Relaxed surfaces of K2MgSn (P63/mmc)

Miller indices refer to the conventional cell with roughly a = 5.3 Å, c = 12.3 Å. A slab's termination, or an adsorbate's site, needn't be the most stable one. Unless it was free, the lattice is the bulk crystal's, which may come from another functional.

A (0001) slab (4 K, 2 Mg and 2 Sn atoms), relaxed in r2SCAN:
8
Lattice="5.2585 0 0 -2.6293 4.554 0 0 0 25.6645" pbc="T T F"
K 0 3.036 7.742
Mg 0 0 9.799
Sn 2.629 1.518 9.798
K 0 3.036 11.792
K 2.629 1.518 13.873
Mg 0 0 15.865
Sn 0 3.036 15.866
K 2.629 1.518 17.923
